Relaxed structures: Fe4HfSi3

Biaxial strain was applied to Fe4HfSi3 in the (001) plane. Positive strain is tensile. Indices refer to the conventional cell of the ordered crystal (P4/mmm). The atoms and the rest of the lattice relaxed, so that the only stress is the imposed one.

Fe4HfSi3 (P4/mmm), relaxed in MS-PBEl (VASP):
{"group": "P4/mmm", "cell": {"a": 3.998, "c": 5.707}, "sites": [["Fe", "4i", 0, 0.5, 0.2677], ["Hf", "1a", 0, 0, 0], ["Si", "1b", 0, 0, 0.5], ["Si", "1c", 0.5, 0.5, 0], ["Si", "1d", 0.5, 0.5, 0.5]]}

Fe4HfSi3 (P4/mmm), relaxed in SCAN (VASP):
{"group": "P4/mmm", "cell": {"a": 3.974, "c": 5.688}, "sites": [["Fe", "4i", 0, 0.5, 0.2677], ["Hf", "1a", 0, 0, 0], ["Si", "1b", 0, 0, 0.5], ["Si", "1c", 0.5, 0.5, 0], ["Si", "1d", 0.5, 0.5, 0.5]]}

Fe4HfSi3 (P4/mmm), relaxed in optB88-vdW (CP2K):
{"group": "P4/mmm", "cell": {"a": 4.029, "c": 5.769}, "sites": [["Fe", "4i", 0, 0.5, 0.2693], ["Hf", "1a", 0, 0, 0], ["Si", "1b", 0, 0, 0.5], ["Si", "1c", 0.5, 0.5, 0], ["Si", "1d", 0.5, 0.5, 0.5]]}

Fe4HfSi3 (P4/mmm), -1% biaxial strain in the (001) plane, relaxed in r2SCAN (our DFT code):
{"group": "P4/mmm", "cell": {"a": 3.95, "c": 5.758}, "sites": [["Fe", "4i", 0, 0.5, 0.2699], ["Hf", "1a", 0, 0, 0], ["Si", "1b", 0, 0, 0.5], ["Si", "1c", 0.5, 0.5, 0], ["Si", "1d", 0.5, 0.5, 0.5]]}

Fe4HfSi3 (P4/mmm), -1% biaxial strain in the (001) plane, relaxed in PBEsol (our DFT code):
{"group": "P4/mmm", "cell": {"a": 3.944, "c": 5.764}, "sites": [["Fe", "4i", 0, 0.5, 0.2707], ["Hf", "1a", 0, 0, 0], ["Si", "1b", 0, 0, 0.5], ["Si", "1c", 0.5, 0.5, 0], ["Si", "1d", 0.5, 0.5, 0.5]]}

Fe4HfSi3 (P4/mmm), -1% biaxial strain in the (001) plane, relaxed in MS-PBEl (VASP):
{"group": "P4/mmm", "cell": {"a": 3.958, "c": 5.744}, "sites": [["Fe", "4i", 0, 0.5, 0.2683], ["Hf", "1a", 0, 0, 0], ["Si", "1b", 0, 0, 0.5], ["Si", "1c", 0.5, 0.5, 0], ["Si", "1d", 0.5, 0.5, 0.5]]}

Fe4HfSi3 (P4/mmm), -1% biaxial strain in the (001) plane, relaxed in SCAN (VASP):
{"group": "P4/mmm", "cell": {"a": 3.934, "c": 5.736}, "sites": [["Fe", "4i", 0, 0.5, 0.2716], ["Hf", "1a", 0, 0, 0], ["Si", "1b", 0, 0, 0.5], ["Si", "1c", 0.5, 0.5, 0], ["Si", "1d", 0.5, 0.5, 0.5]]}

Fe4HfSi3 (P4/mmm), -1% biaxial strain in the (001) plane, relaxed in HSE06 (our DFT code):
{"group": "P4/mmm", "cell": {"a": 3.937, "c": 5.716}, "sites": [["Fe", "4i", 0, 0.5, 0.2688], ["Hf", "1a", 0, 0, 0], ["Si", "1b", 0, 0, 0.5], ["Si", "1c", 0.5, 0.5, 0], ["Si", "1d", 0.5, 0.5, 0.5]]}

Fe4HfSi3 (P4/mmm), -2% biaxial strain in the (001) plane, relaxed in r2SCAN (our DFT code):
{"group": "P4/mmm", "cell": {"a": 3.91, "c": 5.805}, "sites": [["Fe", "4i", 0, 0.5, 0.2708], ["Hf", "1a", 0, 0, 0], ["Si", "1b", 0, 0, 0.5], ["Si", "1c", 0.5, 0.5, 0], ["Si", "1d", 0.5, 0.5, 0.5]]}

Fe4HfSi3 (P4/mmm), -2% biaxial strain in the (001) plane, relaxed in PBEsol (our DFT code):
{"group": "P4/mmm", "cell": {"a": 3.904, "c": 5.823}, "sites": [["Fe", "4i", 0, 0.5, 0.2718], ["Hf", "1a", 0, 0, 0], ["Si", "1b", 0, 0, 0.5], ["Si", "1c", 0.5, 0.5, 0], ["Si", "1d", 0.5, 0.5, 0.5]]}

Fe4HfSi3 (P4/mmm), -2% biaxial strain in the (001) plane, relaxed in MS-PBEl (VASP):
{"group": "P4/mmm", "cell": {"a": 3.918, "c": 5.789}, "sites": [["Fe", "4i", 0, 0.5, 0.2691], ["Hf", "1a", 0, 0, 0], ["Si", "1b", 0, 0, 0.5], ["Si", "1c", 0.5, 0.5, 0], ["Si", "1d", 0.5, 0.5, 0.5]]}

Fe4HfSi3 (P4/mmm), -2% biaxial strain in the (001) plane, relaxed in SCAN (VASP):
{"group": "P4/mmm", "cell": {"a": 3.894, "c": 5.774}, "sites": [["Fe", "4i", 0, 0.5, 0.2721], ["Hf", "1a", 0, 0, 0], ["Si", "1b", 0, 0, 0.5], ["Si", "1c", 0.5, 0.5, 0], ["Si", "1d", 0.5, 0.5, 0.5]]}

Fe4HfSi3 (P4/mmm), -2% biaxial strain in the (001) plane, relaxed in HSE06 (our DFT code):
{"group": "P4/mmm", "cell": {"a": 3.897, "c": 5.753}, "sites": [["Fe", "4i", 0, 0.5, 0.2694], ["Hf", "1a", 0, 0, 0], ["Si", "1b", 0, 0, 0.5], ["Si", "1c", 0.5, 0.5, 0], ["Si", "1d", 0.5, 0.5, 0.5]]}

Fe4HfSi3 (P4/mmm), -3% biaxial strain in the (001) plane, relaxed in r2SCAN (our DFT code):
{"group": "P4/mmm", "cell": {"a": 3.87, "c": 5.866}, "sites": [["Fe", "4i", 0, 0.5, 0.272], ["Hf", "1a", 0, 0, 0], ["Si", "1b", 0, 0, 0.5], ["Si", "1c", 0.5, 0.5, 0], ["Si", "1d", 0.5, 0.5, 0.5]]}

Fe4HfSi3 (P4/mmm), -3% biaxial strain in the (001) plane, relaxed in PBEsol (our DFT code):
{"group": "P4/mmm", "cell": {"a": 3.865, "c": 5.898}, "sites": [["Fe", "4i", 0, 0.5, 0.2734], ["Hf", "1a", 0, 0, 0], ["Si", "1b", 0, 0, 0.5], ["Si", "1c", 0.5, 0.5, 0], ["Si", "1d", 0.5, 0.5, 0.5]]}

Fe4HfSi3 (P4/mmm), -3% biaxial strain in the (001) plane, relaxed in MS-PBEl (VASP):
{"group": "P4/mmm", "cell": {"a": 3.878, "c": 5.844}, "sites": [["Fe", "4i", 0, 0.5, 0.2704], ["Hf", "1a", 0, 0, 0], ["Si", "1b", 0, 0, 0.5], ["Si", "1c", 0.5, 0.5, 0], ["Si", "1d", 0.5, 0.5, 0.5]]}

Fe4HfSi3 (P4/mmm), -3% biaxial strain in the (001) plane, relaxed in SCAN (VASP):
{"group": "P4/mmm", "cell": {"a": 3.855, "c": 5.816}, "sites": [["Fe", "4i", 0, 0.5, 0.2723], ["Hf", "1a", 0, 0, 0], ["Si", "1b", 0, 0, 0.5], ["Si", "1c", 0.5, 0.5, 0], ["Si", "1d", 0.5, 0.5, 0.5]]}

Fe4HfSi3 (P4/mmm), -3% biaxial strain in the (001) plane, relaxed in HSE06 (our DFT code):
{"group": "P4/mmm", "cell": {"a": 3.857, "c": 5.796}, "sites": [["Fe", "4i", 0, 0.5, 0.2701], ["Hf", "1a", 0, 0, 0], ["Si", "1b", 0, 0, 0.5], ["Si", "1c", 0.5, 0.5, 0], ["Si", "1d", 0.5, 0.5, 0.5]]}

Fe4HfSi3 (P4/mmm), -3% biaxial strain in the (001) plane, relaxed in optB88-vdW (CP2K):
{"group": "P4/mmm", "cell": {"a": 3.908, "c": 5.96}, "sites": [["Fe", "4i", 0, 0.5, 0.2739], ["Hf", "1a", 0, 0, 0], ["Si", "1b", 0, 0, 0.5], ["Si", "1c", 0.5, 0.5, 0], ["Si", "1d", 0.5, 0.5, 0.5]]}

Fe4HfSi3 (P4/mmm), -3% biaxial strain in the (001) plane, other dimensions held, relaxed in r2SCAN (our DFT code):
{"group": "P4/mmm", "cell": {"a": 3.87, "c": 5.715}, "sites": [["Fe", "4i", 0, 0.5, 0.2698], ["Hf", "1a", 0, 0, 0], ["Si", "1b", 0, 0, 0.5], ["Si", "1c", 0.5, 0.5, 0], ["Si", "1d", 0.5, 0.5, 0.5]]}

Fe4HfSi3 (P4/mmm), -3% biaxial strain in the (001) plane, other dimensions held, relaxed in PBEsol (our DFT code):
{"group": "P4/mmm", "cell": {"a": 3.865, "c": 5.714}, "sites": [["Fe", "4i", 0, 0.5, 0.2704], ["Hf", "1a", 0, 0, 0], ["Si", "1b", 0, 0, 0.5], ["Si", "1c", 0.5, 0.5, 0], ["Si", "1d", 0.5, 0.5, 0.5]]}

Fe4HfSi3 (P4/mmm), -3% biaxial strain in the (001) plane, other dimensions held, relaxed in MS-PBEl (VASP):
{"group": "P4/mmm", "cell": {"a": 3.878, "c": 5.707}, "sites": [["Fe", "4i", 0, 0.5, 0.2684], ["Hf", "1a", 0, 0, 0], ["Si", "1b", 0, 0, 0.5], ["Si", "1c", 0.5, 0.5, 0], ["Si", "1d", 0.5, 0.5, 0.5]]}

Fe4HfSi3 (P4/mmm), -3% biaxial strain in the (001) plane, other dimensions held, relaxed in SCAN (VASP):
{"group": "P4/mmm", "cell": {"a": 3.855, "c": 5.689}, "sites": [["Fe", "4i", 0, 0.5, 0.2683], ["Hf", "1a", 0, 0, 0], ["Si", "1b", 0, 0, 0.5], ["Si", "1c", 0.5, 0.5, 0], ["Si", "1d", 0.5, 0.5, 0.5]]}

Fe4HfSi3 (P4/mmm), -3% biaxial strain in the (001) plane, other dimensions held, relaxed in HSE06 (our DFT code):
{"group": "P4/mmm", "cell": {"a": 3.857, "c": 5.682}, "sites": [["Fe", "4i", 0, 0.5, 0.269], ["Hf", "1a", 0, 0, 0], ["Si", "1b", 0, 0, 0.5], ["Si", "1c", 0.5, 0.5, 0], ["Si", "1d", 0.5, 0.5, 0.5]]}
